Relaxed structures from a DFT study of the reaction N-H* + Sn(NMe2)4 → N-Sn(NMe2)3* + HNMe2 (first ligand exchange) on β-Si3N4(0001) with 6.0 NH2 and 6.0 NH per nm²

They can include metastable forms and reference structures, such as a clean host or a free molecule. Learned potentials proposed many of the starting structures, and made any amorphous part.

A slab (C6H62N72Si45Sn), relaxed in r2SCAN+rVV10 with the first 60 atoms held:
186
Lattice="13.1581 0 0 -6.5791 11.3953 0 0 0 30" pbc="T T F"
H 10.907 0.976 6
H 6.859 1.361 6
H 1.971 1.461 6
H 4.328 4.775 6
H 0.28 5.159 6
H 8.55 5.26 6
H -2.251 8.573 6
H 6.859 8.958 6
H 1.971 9.058 6
H 4.546 1.866 6.36
H -0.657 2.727 6.36
H 9.269 3.005 6.359
H -2.033 5.664 6.36
H 5.922 6.525 6.36
H 2.689 6.803 6.359
H 4.546 9.463 6.36
H -0.657 10.323 6.36
H -3.89 10.602 6.359
N 8.772 0 7.197
Si 10.487 0.212 7.197
Si 7.731 1.379 7.197
Si 1.52 2.207 7.197
N -0.203 2.392 7.197
N 4.609 2.426 7.197
N 8.752 2.779 7.197
N 2.193 3.798 7.197
Si 3.908 4.011 7.197
Si 1.152 5.177 7.197
Si 8.099 6.006 7.197
N -1.97 6.225 7.197
N 6.376 6.191 7.197
N 2.173 6.577 7.197
N -4.386 7.597 7.197
Si -2.672 7.809 7.197
Si 7.731 8.975 7.197
Si 1.52 9.804 7.197
N -0.203 9.989 7.197
N 4.609 10.023 7.197
N -4.406 10.375 7.197
N 4.386 0 8.649
N 10.985 1.02 8.649
N 1.97 1.372 8.649
N 6.783 1.406 8.649
Si 5.059 1.591 8.649
Si -1.152 2.42 8.649
Si 9.251 3.586 8.649
N -2.193 3.799 8.649
N 4.406 4.818 8.649
N 0.203 5.205 8.649
N 8.549 5.171 8.649
Si -1.52 5.389 8.649
Si 5.427 6.218 8.649
Si 2.672 7.384 8.649
N 4.386 7.597 8.649
N -2.173 8.617 8.649
N 1.97 8.969 8.649
N 6.782 9.003 8.649
Si 5.059 9.188 8.649
Si -1.152 10.017 8.649
Si -3.908 11.183 8.649
Si 10.492 0.199 10.102
Si 7.739 1.389 10.101
Si 1.505 2.208 10.102
N -0.22 2.39 10.096
N 4.618 2.415 10.094
N 8.761 2.791 10.093
N 2.193 3.799 10.13
Si 3.914 3.999 10.101
Si 1.159 5.189 10.102
Si 8.086 6.006 10.101
N -1.962 6.211 10.095
N 6.36 6.191 10.095
N 2.181 6.592 10.096
N -4.385 7.597 10.13
Si -2.664 7.797 10.101
Si 7.739 8.987 10.101
Si 1.505 9.802 10.105
N -0.219 9.988 10.092
N 4.617 10.008 10.097
N -4.399 10.389 10.093
N 2.193 11.392 10.129
N 4.385 0.004 11.641
N 10.986 1 11.558
N 1.953 1.377 11.555
N 6.798 1.42 11.552
Si 5.08 1.588 11.554
Si -1.164 2.403 11.56
Si 9.247 3.6 11.554
N 4.41 4.801 11.556
N 0.215 5.217 11.556
N 8.533 5.175 11.555
Si -1.505 5.383 11.557
Si 5.416 6.206 11.557
Si 2.667 7.401 11.558
N -2.166 8.6 11.555
N 1.943 8.97 11.565
N 6.796 9.014 11.555
Si 5.077 9.185 11.558
Si -1.166 10.011 11.551
Si -3.911 11.201 11.553
N -2.192 3.796 11.65
N 4.386 7.598 11.655
N -0.157 2.404 12.942
N 4.573 2.452 12.938
N 8.751 2.727 12.934
N -2.02 6.249 12.939
N 6.422 6.216 12.939
N 2.187 6.504 12.939
N -0.165 10.039 12.931
N 4.577 10.056 12.943
N -4.402 10.325 12.933
Si 10.475 0.227 13.024
Si 7.72 1.366 13.021
Si 1.537 2.2 13.023
Si 3.9 4.017 13.016
Si 1.143 5.146 13.017
Si 8.117 6.008 13.017
Si -2.681 7.826 13.016
Si 7.727 8.965 13.017
Si 1.526 9.812 13.031
N 2.196 3.789 13.182
N -4.384 7.598 13.18
N 2.193 11.393 13.183
H 4.181 1.817 13.631
H 9.503 2.692 13.621
H -0.507 3.057 13.641
H -2.448 5.617 13.615
H 2.969 6.414 13.59
H 6.089 6.9 13.618
H -3.651 10.288 13.622
H -0.499 10.732 13.602
H 4.237 9.427 13.666
H 1.785 7.923 14.324
N 10.887 1.127 14.44
N 6.744 1.286 14.432
N 2.102 1.372 14.433
N 4.334 4.927 14.425
N 0.14 5.081 14.422
N 8.676 5.178 14.428
N -2.23 8.732 14.419
N 1.969 8.921 14.432
N 6.752 8.879 14.435
H -0.55 5.813 14.52
H -1.248 8.956 14.508
H 1.778 0.427 14.581
H 6.105 2.041 14.628
H 8.358 4.229 14.566
H 5.317 5.124 14.558
H 6.054 9.577 14.648
H 11.856 1.283 14.672
H 7.263 0.969 15.25
H 10.321 0.921 15.251
H 2.052 1.918 15.282
H 3.905 4.595 15.279
H 0.649 4.944 15.285
H 8.616 5.717 15.281
H -2.609 8.38 15.288
H 7.267 8.611 15.261
H 4.174 7.22 15.984
H -0.063 7.546 16.019
Sn 2.328 9.437 16.325
H -0.419 10.46 16.473
H 5.765 7.683 16.573
N 4.336 9.216 16.642
C 4.69 7.806 16.749
N 1.499 11.264 16.831
C 0.113 7.49 17.095
C 0.109 11.046 17.231
H 6.171 0.616 17.303
H -0.016 6.44 17.397
N 1.445 7.949 17.416
H 6.173 9.883 17.374
H 4.893 11.091 17.408
H 9.77 0.959 17.458
H -0.681 8.068 17.602
C 5.1 10.032 17.563
H 4.459 7.365 17.733
C 8.755 0.732 17.787
H 8.215 1.685 17.857
H 0.003 10.537 18.201
H 4.928 9.799 18.628
H 8.813 0.317 18.806
C 1.705 7.931 18.839
H 2.706 8.316 19.053
H 1.659 6.904 19.228
H 0.982 8.528 19.422

A slab (C6H62N72Si45Sn), relaxed in r2SCAN+rVV10 with the first 60 atoms held:
186
Lattice="13.1581 0 0 -6.5791 11.3953 0 0 0 30" pbc="T T F"
H 10.907 0.976 6
H 6.859 1.361 6
H 1.971 1.461 6
H 4.328 4.775 6
H 0.28 5.159 6
H 8.55 5.26 6
H -2.251 8.573 6
H 6.859 8.958 6
H 1.971 9.058 6
H 4.546 1.866 6.36
H -0.657 2.727 6.36
H 9.269 3.005 6.359
H -2.033 5.664 6.36
H 5.922 6.525 6.36
H 2.689 6.803 6.359
H 4.546 9.463 6.36
H -0.657 10.323 6.36
H -3.89 10.602 6.359
N 8.772 0 7.197
Si 10.487 0.212 7.197
Si 7.731 1.379 7.197
Si 1.52 2.207 7.197
N -0.203 2.392 7.197
N 4.609 2.426 7.197
N 8.752 2.779 7.197
N 2.193 3.798 7.197
Si 3.908 4.011 7.197
Si 1.152 5.177 7.197
Si 8.099 6.006 7.197
N -1.97 6.225 7.197
N 6.376 6.191 7.197
N 2.173 6.577 7.197
N -4.386 7.597 7.197
Si -2.672 7.809 7.197
Si 7.731 8.975 7.197
Si 1.52 9.804 7.197
N -0.203 9.989 7.197
N 4.609 10.023 7.197
N -4.406 10.375 7.197
N 4.386 0 8.649
N 10.985 1.02 8.649
N 1.97 1.372 8.649
N 6.783 1.406 8.649
Si 5.059 1.591 8.649
Si -1.152 2.42 8.649
Si 9.251 3.586 8.649
N -2.193 3.799 8.649
N 4.406 4.818 8.649
N 0.203 5.205 8.649
N 8.549 5.171 8.649
Si -1.52 5.389 8.649
Si 5.427 6.218 8.649
Si 2.672 7.384 8.649
N 4.386 7.597 8.649
N -2.173 8.617 8.649
N 1.97 8.969 8.649
N 6.782 9.003 8.649
Si 5.059 9.188 8.649
Si -1.152 10.017 8.649
Si -3.908 11.183 8.649
Si 10.492 0.201 10.104
Si 7.739 1.39 10.102
Si 1.505 2.207 10.102
N -0.22 2.391 10.094
N 4.618 2.413 10.094
N 8.763 2.791 10.094
N 2.192 3.798 10.131
Si 3.913 3.998 10.101
Si 1.159 5.189 10.101
Si 8.085 6.005 10.103
N -1.963 6.212 10.093
N 6.36 6.19 10.094
N 2.181 6.591 10.095
N -4.387 7.596 10.131
Si -2.666 7.798 10.101
Si 7.738 8.987 10.1
Si 1.506 9.803 10.105
N -0.219 9.987 10.094
N 4.616 10.009 10.095
N -4.398 10.389 10.094
N 2.194 11.393 10.133
N 4.388 0.002 11.647
N 10.988 1.002 11.561
N 1.95 1.376 11.557
N 6.8 1.421 11.553
Si 5.082 1.588 11.556
Si -1.165 2.408 11.554
Si 9.245 3.597 11.559
N -2.194 3.798 11.647
N 4.406 4.804 11.555
N 0.214 5.223 11.554
N 8.53 5.172 11.557
Si -1.507 5.385 11.554
Si 5.416 6.206 11.555
Si 2.665 7.4 11.557
N -2.17 8.6 11.555
N 1.945 8.97 11.565
N 6.793 9.016 11.553
Si 5.073 9.182 11.555
Si -1.164 10.006 11.555
Si -3.91 11.2 11.555
N 4.385 7.595 11.65
N -0.156 2.433 12.934
N 4.554 2.457 12.929
N 8.755 2.718 12.939
N 6.42 6.216 12.938
N -2.022 6.25 12.934
N 2.18 6.514 12.943
N -0.162 10.019 12.939
N 4.551 10.044 12.933
N -4.404 10.322 12.935
Si 10.477 0.229 13.029
Si 7.716 1.363 13.031
Si 1.537 2.208 13.019
Si 3.893 4.025 13.015
Si 1.137 5.156 13.017
Si 8.115 6.004 13.02
Si -2.686 7.823 13.016
Si 7.724 8.961 13.013
Si 1.532 9.808 13.033
N 2.19 3.799 13.187
N 8.769 7.595 13.183
N 2.19 11.391 13.203
H 4.163 1.822 13.622
H 9.491 2.687 13.643
H -0.491 3.12 13.609
H -2.434 5.616 13.617
H 2.964 6.425 13.592
H 6.083 6.899 13.616
H 4.176 9.41 13.635
H -3.652 10.282 13.623
H -0.507 10.71 13.605
N 10.954 1.096 14.448
N 6.707 1.3 14.403
N 2.09 1.377 14.432
H 11.933 1.359 14.443
N 4.333 4.935 14.425
N 0.126 5.086 14.415
N 8.675 5.171 14.427
H 1.781 7.948 14.372
N -2.236 8.722 14.424
N 2.021 8.936 14.443
N 6.724 8.893 14.42
H -1.251 8.923 14.53
H 1.762 0.43 14.567
H 6.033 2.022 14.593
H 8.36 4.223 14.572
H 5.317 5.127 14.552
H -0.533 5.838 14.559
H 6.075 9.649 14.589
H 7.012 0.767 15.213
H 10.777 0.527 15.272
H 2.007 1.918 15.281
H 3.912 4.593 15.279
H 0.606 4.85 15.272
H 8.64 5.71 15.281
H -2.637 8.374 15.284
H 7.223 8.642 15.262
H 2.13 6.532 16.027
H 4.644 8.157 16.167
Sn 2.105 9.586 16.34
H -0.77 9.649 16.761
N 4.06 10.094 16.788
N 0.79 11.061 16.829
H -1.294 11.339 16.773
H 8.64 1.328 17.029
C 4.786 8.844 17.006
C 1.997 6.639 17.106
H 5.859 9.057 17.08
C -0.555 10.634 17.179
H 6.945 1.64 17.359
H 1.263 5.884 17.426
N 1.532 7.966 17.443
C 7.747 0.901 17.489
H 2.957 6.382 17.588
H 10.446 0.583 17.72
H 4.494 8.326 17.936
C 4.331 11.008 17.89
H 5.414 11.171 17.957
H -0.712 10.573 18.267
H 7.92 0.792 18.571
C 1.423 8.156 18.874
H 4 10.635 18.874
H 1.109 9.178 19.104
H 0.669 7.478 19.299
H 2.368 7.965 19.411

A slab (C6H62N72Si45Sn), relaxed in r2SCAN+rVV10 with the first 60 atoms held:
186
Lattice="13.1581 0 0 -6.5791 11.3953 0 0 0 30" pbc="T T F"
H 10.907 0.976 6
H 6.859 1.361 6
H 1.971 1.461 6
H 4.328 4.775 6
H 0.28 5.159 6
H 8.55 5.26 6
H -2.251 8.573 6
H 6.859 8.958 6
H 1.971 9.058 6
H 4.546 1.866 6.36
H -0.657 2.727 6.36
H 9.269 3.005 6.359
H -2.033 5.664 6.36
H 5.922 6.525 6.36
H 2.689 6.803 6.359
H 4.546 9.463 6.36
H -0.657 10.323 6.36
H -3.89 10.602 6.359
N 8.772 0 7.197
Si 10.487 0.212 7.197
Si 7.731 1.379 7.197
Si 1.52 2.207 7.197
N -0.203 2.392 7.197
N 4.609 2.426 7.197
N 8.752 2.779 7.197
N 2.193 3.798 7.197
Si 3.908 4.011 7.197
Si 1.152 5.177 7.197
Si 8.099 6.006 7.197
N -1.97 6.225 7.197
N 6.376 6.191 7.197
N 2.173 6.577 7.197
N -4.386 7.597 7.197
Si -2.672 7.809 7.197
Si 7.731 8.975 7.197
Si 1.52 9.804 7.197
N -0.203 9.989 7.197
N 4.609 10.023 7.197
N -4.406 10.375 7.197
N 4.386 0 8.649
N 10.985 1.02 8.649
N 1.97 1.372 8.649
N 6.783 1.406 8.649
Si 5.059 1.591 8.649
Si -1.152 2.42 8.649
Si 9.251 3.586 8.649
N -2.193 3.799 8.649
N 4.406 4.818 8.649
N 0.203 5.205 8.649
N 8.549 5.171 8.649
Si -1.52 5.389 8.649
Si 5.427 6.218 8.649
Si 2.672 7.384 8.649
N 4.386 7.597 8.649
N -2.173 8.617 8.649
N 1.97 8.969 8.649
N 6.782 9.003 8.649
Si 5.059 9.188 8.649
Si -1.152 10.017 8.649
Si -3.908 11.183 8.649
Si 10.491 0.2 10.101
Si 7.739 1.388 10.102
Si 1.505 2.208 10.102
N -0.22 2.39 10.095
N 4.617 2.414 10.094
N 8.762 2.79 10.092
N 2.192 3.799 10.131
Si 3.913 3.998 10.101
Si 1.159 5.189 10.101
Si 8.085 6.007 10.101
N -1.962 6.211 10.095
N 6.36 6.192 10.095
N 2.18 6.593 10.097
N -4.385 7.598 10.131
Si -2.664 7.797 10.101
Si 7.739 8.987 10.099
Si 1.506 9.801 10.108
N -0.219 9.987 10.095
N 4.615 10.008 10.095
N -4.398 10.388 10.093
N 2.193 11.392 10.132
N 4.386 0.002 11.644
N 10.988 1 11.556
N 1.953 1.375 11.555
N 6.797 1.421 11.552
Si 5.079 1.588 11.555
Si -1.164 2.405 11.558
Si 9.246 3.6 11.553
N -2.193 3.797 11.648
N 4.409 4.801 11.556
N 0.215 5.218 11.555
N 8.532 5.174 11.553
Si -1.505 5.383 11.556
Si 5.415 6.206 11.556
Si 2.664 7.4 11.561
N -2.163 8.599 11.555
N 1.942 8.97 11.572
N 6.794 9.016 11.552
Si 5.074 9.184 11.556
Si -1.163 10.009 11.555
Si -3.91 11.199 11.553
N 4.384 7.597 11.655
N -0.158 2.409 12.938
N 4.568 2.453 12.936
N 8.75 2.729 12.933
N -2.018 6.247 12.941
N 6.421 6.215 12.938
N 2.185 6.508 12.945
N -0.166 10.035 12.943
N 4.559 10.053 12.941
N -4.399 10.318 12.932
Si 10.468 0.232 13.021
Si 7.715 1.371 13.026
Si 1.536 2.202 13.019
Si 3.899 4.019 13.017
Si 1.142 5.146 13.016
Si 8.116 6.002 13.017
Si -2.682 7.822 13.014
Si 7.732 8.955 13.007
Si 1.527 9.813 13.041
N 8.767 0.003 13.186
N 2.196 3.791 13.179
N 8.774 7.591 13.176
H 4.176 1.82 13.631
H 9.5 2.696 13.621
H -0.5 3.075 13.63
H -2.454 5.614 13.611
H 2.97 6.409 13.592
H 6.086 6.894 13.621
H 4.15 9.415 13.621
H -3.643 10.271 13.616
H -0.495 10.743 13.601
H 1.847 7.936 14.341
N 10.893 1.131 14.431
N 6.735 1.296 14.429
N 2.091 1.371 14.43
N 4.33 4.931 14.423
N 0.136 5.065 14.417
N 8.678 5.173 14.426
N -2.244 8.738 14.414
N 2.009 8.938 14.448
N 6.725 8.893 14.41
H -0.56 5.79 14.517
H -1.264 8.974 14.496
H 6.055 9.643 14.504
H 1.779 0.419 14.561
H 11.863 1.315 14.636
H 6.084 2.042 14.617
H 8.356 4.227 14.57
H 5.309 5.133 14.567
H 7.215 0.948 15.26
H 10.354 0.92 15.259
H 2.015 1.907 15.283
H 3.884 4.624 15.277
H 0.644 4.93 15.28
H 8.623 5.716 15.277
H -2.612 8.38 15.285
H 7.229 8.743 15.274
H -0.156 7.536 15.866
H 5.158 7.845 16.152
H 5.573 10.46 16.329
Sn 2.168 9.437 16.394
H -0.628 10.402 16.353
C -0.048 7.442 16.948
N 1.248 11.23 16.859
C 4.612 7.978 17.097
H 5.882 0.536 17.222
H -0.19 6.382 17.204
H 3.84 7.207 17.153
N 4.011 9.298 17.244
C -0.161 10.976 17.158
C 5.003 10.352 17.264
N 1.256 7.895 17.37
H -0.877 7.998 17.424
H 4.546 11.317 17.481
H 9.428 0.978 17.617
C 8.417 0.675 17.891
H 5.317 7.806 17.923
H 7.821 1.592 17.988
H 5.728 10.15 18.065
H -0.321 10.44 18.106
C 1.425 7.811 18.807
H 8.458 0.206 18.887
H 1.351 6.766 19.139
H 2.406 8.189 19.098
H 0.659 8.378 19.364

A slab (C6H62N72Si45Sn), relaxed in r2SCAN+rVV10 with the first 60 atoms held:
186
Lattice="13.1581 0 0 -6.5791 11.3953 0 0 0 30" pbc="T T F"
H 10.907 0.976 6
H 6.859 1.361 6
H 1.971 1.461 6
H 4.328 4.775 6
H 0.28 5.159 6
H 8.55 5.26 6
H -2.251 8.573 6
H 6.859 8.958 6
H 1.971 9.058 6
H 4.546 1.866 6.36
H -0.657 2.727 6.36
H 9.268 3.005 6.359
H -2.033 5.664 6.36
H 5.922 6.525 6.36
H 2.69 6.803 6.359
H 4.546 9.463 6.36
H -0.657 10.323 6.36
H -3.89 10.602 6.359
N 8.772 0 7.197
Si 10.487 0.212 7.197
Si 7.731 1.378 7.197
Si 1.52 2.207 7.197
N -0.203 2.392 7.197
N 4.609 2.426 7.197
N 8.752 2.779 7.197
N 2.193 3.798 7.197
Si 3.908 4.011 7.197
Si 1.152 5.177 7.197
Si 8.099 6.006 7.197
N -1.97 6.225 7.197
N 6.376 6.19 7.197
N 2.173 6.577 7.197
N -4.386 7.597 7.197
Si -2.672 7.809 7.197
Si 7.731 8.975 7.197
Si 1.52 9.804 7.197
N -0.203 9.989 7.197
N 4.609 10.023 7.197
N -4.406 10.375 7.197
N 4.386 0 8.649
N 10.985 1.02 8.649
N 1.97 1.372 8.649
N 6.782 1.406 8.649
Si 5.059 1.591 8.649
Si -1.152 2.42 8.649
Si 9.251 3.586 8.649
N -2.193 3.798 8.649
N 4.406 4.818 8.649
N 0.203 5.205 8.649
N 8.549 5.171 8.649
Si -1.52 5.39 8.649
Si 5.427 6.218 8.649
Si 2.672 7.384 8.649
N 4.386 7.597 8.649
N -2.173 8.617 8.649
N 1.97 8.969 8.649
N 6.782 9.003 8.649
Si 5.059 9.188 8.649
Si -1.152 10.017 8.649
Si -3.908 11.183 8.649
Si 10.492 0.201 10.101
Si 7.738 1.389 10.101
Si 1.506 2.208 10.102
N -0.218 2.393 10.095
N 4.615 2.411 10.096
N 8.76 2.792 10.093
N 2.193 3.799 10.132
Si 3.914 3.998 10.101
Si 1.159 5.189 10.103
Si 8.085 6.007 10.101
N -1.96 6.212 10.095
N 6.36 6.19 10.095
N 2.183 6.59 10.095
N -4.387 7.598 10.129
Si -2.666 7.797 10.102
Si 7.737 8.987 10.101
Si 1.505 9.803 10.104
N -0.22 9.988 10.097
N 4.615 10.009 10.095
N -4.401 10.39 10.095
N 2.192 11.394 10.128
N 10.99 1.004 11.55
N 1.953 1.377 11.557
N 6.791 1.419 11.554
Si 5.073 1.583 11.556
Si -1.163 2.408 11.557
Si 9.25 3.604 11.553
N -2.19 3.801 11.648
N 4.414 4.797 11.557
N 0.219 5.222 11.56
N 8.533 5.176 11.554
Si -1.502 5.388 11.558
Si 5.417 6.205 11.557
Si 2.67 7.401 11.555
N -2.172 8.6 11.555
N 1.949 8.97 11.561
N 6.793 9.016 11.555
Si 5.074 9.187 11.558
Si -1.165 10.003 11.56
Si -3.915 11.198 11.556
N -2.196 11.393 11.65
N 4.388 7.598 11.653
N -0.158 2.413 12.94
N 4.572 2.443 12.945
N 8.754 2.731 12.932
N 6.423 6.215 12.939
N -2.01 6.256 12.94
N 2.196 6.511 12.941
N -0.162 10.012 12.942
N 4.567 10.06 12.941
N -4.411 10.324 12.939
Si 10.473 0.238 13.017
Si 7.726 1.368 13.01
Si 1.536 2.206 13.022
Si 3.903 4.014 13.017
Si 1.147 5.156 13.022
Si 8.119 6.006 13.018
Si -2.681 7.826 13.02
Si 7.722 8.958 13.016
Si 1.534 9.815 13.024
N 8.769 0.004 13.156
N 2.198 3.794 13.184
N 8.769 7.597 13.175
H 4.154 1.813 13.628
H 9.516 2.673 13.609
H -0.511 3.065 13.639
H -2.419 5.625 13.628
H 2.987 6.405 13.58
H 6.085 6.893 13.621
H 4.159 9.431 13.631
H -3.65 10.274 13.616
H -0.531 10.637 13.656
H 1.876 7.953 14.298
N 10.858 1.146 14.427
N 2.101 1.375 14.431
N 4.342 4.924 14.419
N 0.154 5.105 14.436
N 8.683 5.178 14.425
N -2.287 8.723 14.438
N 6.718 8.89 14.427
N 2.066 8.951 14.424
N 6.779 1.317 14.464
H 1.785 0.425 14.563
H 6.116 2.073 14.582
H 8.384 4.223 14.561
H 5.322 5.126 14.559
H -0.507 5.861 14.556
H 6.073 9.657 14.559
H 11.823 1.326 14.657
H -1.329 8.878 14.724
H 10.298 0.877 15.23
H -2.844 8.448 15.235
H 7.397 1.257 15.267
H 2.027 1.911 15.285
H 3.897 4.623 15.275
H 0.669 4.938 15.29
H 8.634 5.712 15.281
H 7.217 8.678 15.28
H 3.789 7.309 15.834
Sn 1.668 9.441 16.336
H -0.825 11.351 16.29
H 4.476 10.329 16.509
H -2.178 10.312 16.693
N -0.307 9.384 16.825
C 3.715 7.286 16.922
N 2.595 11.22 16.858
C -1.144 10.558 16.969
H 3.76 6.232 17.236
H -1.799 7.959 17.212
H 4.612 7.78 17.335
C 3.97 10.935 17.266
H 11.11 0.479 17.363
N 2.48 7.89 17.377
H -0.142 7.393 17.472
H 7.483 0.86 17.577
C -0.804 8.253 17.579
C 8.512 0.644 17.865
H 9.041 1.6 17.962
H -1.163 10.95 17.999
H 4.042 10.409 18.231
H -0.912 8.47 18.655
C 2.391 7.919 18.822
H 8.49 0.183 18.867
H 1.485 8.435 19.148
H 2.35 6.897 19.227
H 3.253 8.417 19.297

A slab (C6H62N72Si45Sn), relaxed in r2SCAN+rVV10 with the first 60 atoms held:
186
Lattice="13.1581 0 0 -6.5791 11.3953 0 0 0 30" pbc="T T F"
H 10.907 0.976 6
H 6.859 1.361 6
H 1.971 1.461 6
H 4.328 4.775 6
H 0.28 5.159 6
H 8.55 5.26 6
H -2.251 8.573 6
H 6.859 8.958 6
H 1.971 9.058 6
H 4.546 1.866 6.36
H -0.657 2.727 6.36
H 9.268 3.005 6.359
H -2.033 5.664 6.36
H 5.922 6.525 6.36
H 2.69 6.803 6.359
H 4.546 9.463 6.36
H -0.657 10.323 6.36
H -3.89 10.602 6.359
N 8.772 0 7.197
Si 10.487 0.212 7.197
Si 7.731 1.378 7.197
Si 1.52 2.207 7.197
N -0.203 2.392 7.197
N 4.609 2.426 7.197
N 8.752 2.779 7.197
N 2.193 3.798 7.197
Si 3.908 4.011 7.197
Si 1.152 5.177 7.197
Si 8.099 6.006 7.197
N -1.97 6.225 7.197
N 6.376 6.19 7.197
N 2.173 6.577 7.197
N -4.386 7.597 7.197
Si -2.672 7.809 7.197
Si 7.731 8.975 7.197
Si 1.52 9.804 7.197
N -0.203 9.989 7.197
N 4.609 10.023 7.197
N -4.406 10.375 7.197
N 4.386 0 8.649
N 10.985 1.02 8.649
N 1.97 1.372 8.649
N 6.782 1.406 8.649
Si 5.059 1.591 8.649
Si -1.152 2.42 8.649
Si 9.251 3.586 8.649
N -2.193 3.798 8.649
N 4.406 4.818 8.649
N 0.203 5.205 8.649
N 8.549 5.171 8.649
Si -1.52 5.39 8.649
Si 5.427 6.218 8.649
Si 2.672 7.384 8.649
N 4.386 7.597 8.649
N -2.173 8.617 8.649
N 1.97 8.969 8.649
N 6.782 9.003 8.649
Si 5.059 9.188 8.649
Si -1.152 10.017 8.649
Si -3.908 11.183 8.649
N 8.774 0.001 10.134
Si 10.495 0.202 10.109
Si 7.738 1.389 10.105
Si 1.505 2.207 10.102
N -0.221 2.389 10.098
N 4.621 2.413 10.097
N 8.761 2.792 10.095
N 2.194 3.797 10.131
Si 3.916 3.997 10.103
Si 1.16 5.187 10.101
Si 8.084 6.007 10.099
N -1.962 6.21 10.096
N 6.36 6.191 10.094
N 2.18 6.589 10.093
N -4.386 7.597 10.13
Si -2.664 7.798 10.102
Si 7.739 8.988 10.1
Si 1.505 9.806 10.101
N -0.219 9.993 10.093
N 4.619 10.012 10.095
N -4.397 10.389 10.094
N 1.945 8.973 11.549
N 4.389 0.002 11.645
N 10.996 0.993 11.577
N 1.95 1.375 11.555
N 6.801 1.419 11.565
Si 5.081 1.587 11.559
Si -1.163 2.403 11.563
Si 9.247 3.601 11.555
N 4.414 4.798 11.558
N 0.216 5.209 11.555
N 8.53 5.174 11.553
Si -1.503 5.384 11.556
Si 5.412 6.209 11.552
Si 2.662 7.403 11.554
N 4.382 7.597 11.642
N -2.163 8.6 11.555
N 6.795 9.02 11.554
Si 5.075 9.181 11.553
Si -1.16 10.007 11.555
Si -3.907 11.2 11.553
N -2.192 3.796 11.654
N 4.567 2.45 12.941
N 8.766 2.713 12.934
N -2.016 6.249 12.938
N 6.42 6.236 12.93
N 2.178 6.508 12.926
N -0.157 10.015 12.936
N 4.559 10.031 12.942
N -4.399 10.327 12.934
Si 10.475 0.208 13.043
Si 7.726 1.354 13.034
Si 1.545 2.201 13.022
N -0.156 2.423 12.952
Si 3.902 4.022 13.021
Si 1.149 5.153 13.014
Si 8.114 6.025 13.003
Si -2.673 7.827 13.02
Si 7.732 8.967 13.011
Si 1.534 9.791 13.026
N 2.197 3.791 13.186
N -4.379 7.606 13.173
N 2.195 11.383 13.198
H 4.157 1.815 13.626
H 9.521 2.688 13.615
H -0.465 3.149 13.601
H -2.437 5.619 13.619
H 2.925 6.482 13.617
H 6.082 6.912 13.615
H 4.131 9.381 13.601
H -3.648 10.292 13.622
H -0.498 10.675 13.634
N 2.11 1.368 14.425
H 11.946 1.355 14.382
N 4.349 4.923 14.43
N 0.144 5.078 14.423
N 8.651 5.179 14.406
N -2.234 8.722 14.43
N 2.085 8.942 14.396
N 6.735 8.908 14.424
N 10.976 1.048 14.478
N 6.745 1.307 14.453
H 8.274 4.248 14.506
H 5.33 5.138 14.542
H 6.078 9.671 14.518
H 1.768 0.432 14.587
H 6.075 2.054 14.573
H -0.524 5.825 14.553
H 1.8 7.993 14.57
H -1.255 8.925 14.574
H 2.411 9.45 15.21
H 7.264 1.138 15.308
H 2.069 1.919 15.27
H 3.952 4.571 15.291
H 0.648 4.882 15.277
H 8.553 5.7 15.267
H -2.674 8.407 15.283
H 7.264 8.781 15.278
H 9.403 3.127 15.681
H -0.191 2.414 16.141
Sn 10.608 0.541 16.4
H 3.94 8.089 16.414
H 5.277 9.225 16.593
C 9.04 3.065 16.704
H 8.001 3.428 16.72
N 3.372 10.073 16.867
C 4.295 8.961 16.983
N 9.118 1.7 17.182
C -0.076 2.035 17.16
H 1.635 8.928 17.171
N 12.432 0.748 17.314
H 9.642 3.765 17.308
H 1.002 1.941 17.359
H 1.43 10.667 17.397
C 2.119 9.837 17.555
H -0.463 2.802 17.853
H 4.424 8.646 18.031
C 8.918 1.631 18.619
H 2.256 9.697 18.64
C 12.54 0.26 18.676
H 5.383 10.738 18.802
H 0.429 0.03 18.915
H 7.889 1.921 18.875
H 9.076 0.618 18.991
H 9.594 2.303 19.172
H 12.187 0.987 19.427
